Relaxed structures: P42/mnm GeO2(110) on Fm-3m MgO(100)

1 cell of GeO2(110) on 2 of MgO(100), with [001] along [011]; the film is strained by +2.9% and −4.9% in the plane and −0.8% along its normal. The learned potential PET-MAD placed the film on the substrate, for up to three pairs of terminations. DFT then relaxed up to 6 Å on each side of the interface, with the rest of the substrate held and the rest of the film rigid, and the same atoms of each slab alone.

The interface (12 Ge, 18 Mg and 42 O atoms), relaxed in r2SCAN+rVV10:
72
Lattice="2.9591 0 0 0 5.9181 0 0 0 50.4" pbc="T T F"
Mg 2.956 0 6.727
O 1.477 1.479 6.711
Mg 2.956 2.959 6.727
O 1.477 4.438 6.711
O 2.956 -0.001 8.834
Mg 1.477 1.479 8.815
O 2.956 2.958 8.834
Mg 1.477 4.438 8.815
Mg 2.957 0 10.91
O 1.478 1.479 10.927
Mg 2.957 2.959 10.91
O 1.478 4.438 10.927
O 0 0 13.01
Mg 1.48 1.48 13.01
O 0 2.959 13.01
Mg 1.48 4.439 13.01
Mg 0 0 15.102
O 1.48 1.48 15.102
Mg 0 2.959 15.102
O 1.48 4.439 15.102
O 0 0 17.195
Mg 1.48 1.48 17.195
O 0 2.959 17.195
Mg 1.48 4.439 17.195
O 1.48 1.471 19.292
Mg 0.001 2.952 19.298
O 1.48 4.436 19.296
Mg 0.001 5.915 19.297
Mg 1.481 1.454 21.411
O 0.001 2.94 21.375
Mg 1.481 4.442 21.404
O 0.001 5.915 21.406
Mg 0.001 2.953 23.422
O 1.481 4.395 23.473
O 1.481 1.487 23.553
Mg 0.002 5.882 23.596
O 0.004 5.586 25.724
O 1.484 3.661 26.77
Ge 1.484 5.513 26.782
O 1.484 1.431 26.947
Ge 0.005 2.55 27.119
O 0.005 5.462 28.156
O 0.005 2.588 28.9
Ge 0.005 5.511 30.011
O 1.484 0.762 30.051
Ge 1.484 2.56 30.131
O 1.484 4.357 30.092
O 0.005 2.556 31.284
O 0.005 5.512 31.95
O 1.485 1.404 33.156
Ge 0.005 2.555 33.16
O 1.484 3.705 33.162
Ge 1.484 5.514 33.16
O 0.005 5.516 34.371
O 0.005 2.553 35.036
O 1.484 0.746 36.248
Ge 1.484 2.555 36.246
O 1.485 4.363 36.243
Ge 0.005 5.514 36.246
O 0.005 2.556 37.457
O 0.005 5.512 38.123
O 1.485 1.388 39.331
O 1.484 3.719 39.338
Ge 1.484 5.513 39.265
Ge 0.005 2.554 39.398
O 0.004 5.516 40.508
O 0.006 2.548 41.25
Ge 0.002 5.512 42.279
O 1.482 0.697 42.599
O 1.483 4.405 42.584
Ge 1.481 2.552 42.653
O 0.002 2.557 43.699

The strained slab of P42/mnm GeO2(110) alone (12 Ge and 24 O atoms), relaxed in r2SCAN+rVV10:
36
Lattice="2.9591 0 0 0 5.9181 0 0 0 32" pbc="T T F"
O 0.005 5.493 6.998
Ge 1.484 5.49 8.034
O 1.485 1.421 8.134
O 1.485 3.64 8.125
Ge 0.005 2.531 8.425
O 0.006 5.488 9.451
O 0.006 2.533 10.194
Ge 0.006 5.49 11.295
O 1.486 0.737 11.371
Ge 1.486 2.532 11.434
O 1.486 4.327 11.371
O 0.006 2.533 12.58
O 0.006 5.488 13.246
O 1.486 1.38 14.452
Ge 0.006 2.531 14.456
O 1.485 3.682 14.458
Ge 1.486 5.49 14.456
O 0.006 5.492 15.666
O 0.006 2.529 16.332
O 1.485 0.723 17.544
Ge 1.486 2.531 17.542
O 1.486 4.339 17.538
Ge 0.006 5.49 17.542
O 0.006 2.533 18.753
O 0.006 5.488 19.418
O 1.486 1.365 20.627
O 1.486 3.696 20.634
Ge 1.486 5.489 20.561
Ge 0.006 2.53 20.694
O 0.005 5.492 21.804
O 0.007 2.524 22.545
Ge 0.004 5.488 23.575
O 1.483 0.673 23.895
Ge 1.482 2.528 23.949
O 1.485 4.381 23.88
O 0.003 2.533 24.994
